Relaxed point defects in SnLi2CdTe4 (I-42m)

Each is one defect in a periodic cell, named by the atoms that it adds and removes. Nearby atoms may have rearranged, and its site needn't be the most stable one. Unless it was free, the lattice is the bulk crystal's, which may come from another functional.

One Cd vacancy (Cd7Li16Sn8Te32), relaxed in r2SCAN+rVV10:
63
Lattice="-12.703 0 0 0 -12.703 0 19.0545 19.0545 12.8057" pbc="T T T"
Sn -6.29 -12.697 0.001
Sn -12.641 -6.357 -0.001
Sn -6.399 -6.345 0.01
Cd -3.193 -3.207 0.047
Cd -9.528 -9.564 0.053
Te -7.938 -1.499 1.628
Te -7.909 -7.926 1.707
Te -1.53 -7.927 1.666
Te -4.831 -4.835 1.711
Te 1.601 -4.793 1.671
Te -1.562 -1.564 1.7
Te 1.559 1.473 1.689
Te -4.754 1.605 1.68
Li -6.516 -3.254 3.114
Li 0.075 3.15 3.121
Li -3.161 -6.392 3.201
Li 0.1 -3.131 3.207
Li -3.188 -0.004 3.248
Li -6.32 3.192 3.237
Li 3.105 -6.428 3.253
Li 3.197 -0.028 3.291
Te -1.662 -4.659 4.647
Te -4.978 -1.557 4.561
Te 4.73 -4.84 4.739
Te 4.683 1.732 4.736
Te 1.611 -1.572 4.758
Te -4.594 4.605 4.797
Te 1.491 4.692 4.795
Te -1.619 1.001 5.455
Sn -3.289 -3.009 6.161
Sn 3.112 -3.191 6.296
Cd 6.163 0 6.403
Cd -0.167 6.352 6.403
Cd 6.456 6.352 6.403
Sn 3.112 3.191 6.509
Sn 9.414 3.009 6.644
Te -1.619 -1.001 7.35
Te 1.611 1.573 8.047
Te 1.491 8.012 8.011
Te 8.109 8.098 8.008
Te 4.73 4.841 8.066
Te 4.683 10.971 8.069
Te 7.725 1.558 8.245
Te 11.041 4.659 8.158
Li 3.197 12.731 9.515
Li 12.803 3.131 9.598
Li 3.105 6.429 9.552
Li 9.542 6.393 9.604
Li 6.383 9.511 9.568
Li 9.515 12.707 9.557
Li 6.187 3.255 9.691
Li 12.778 9.554 9.684
Te 7.872 4.835 11.094
Te 14.304 4.793 11.134
Te 4.794 7.926 11.098
Te 11.173 7.928 11.139
Te 7.949 11.098 11.126
Te 14.262 11.23 11.116
Te 11.141 14.267 11.105
Te 4.765 14.202 11.178
Sn 19.007 6.346 12.796
Cd 15.878 9.564 12.752
Cd 9.51 15.91 12.759
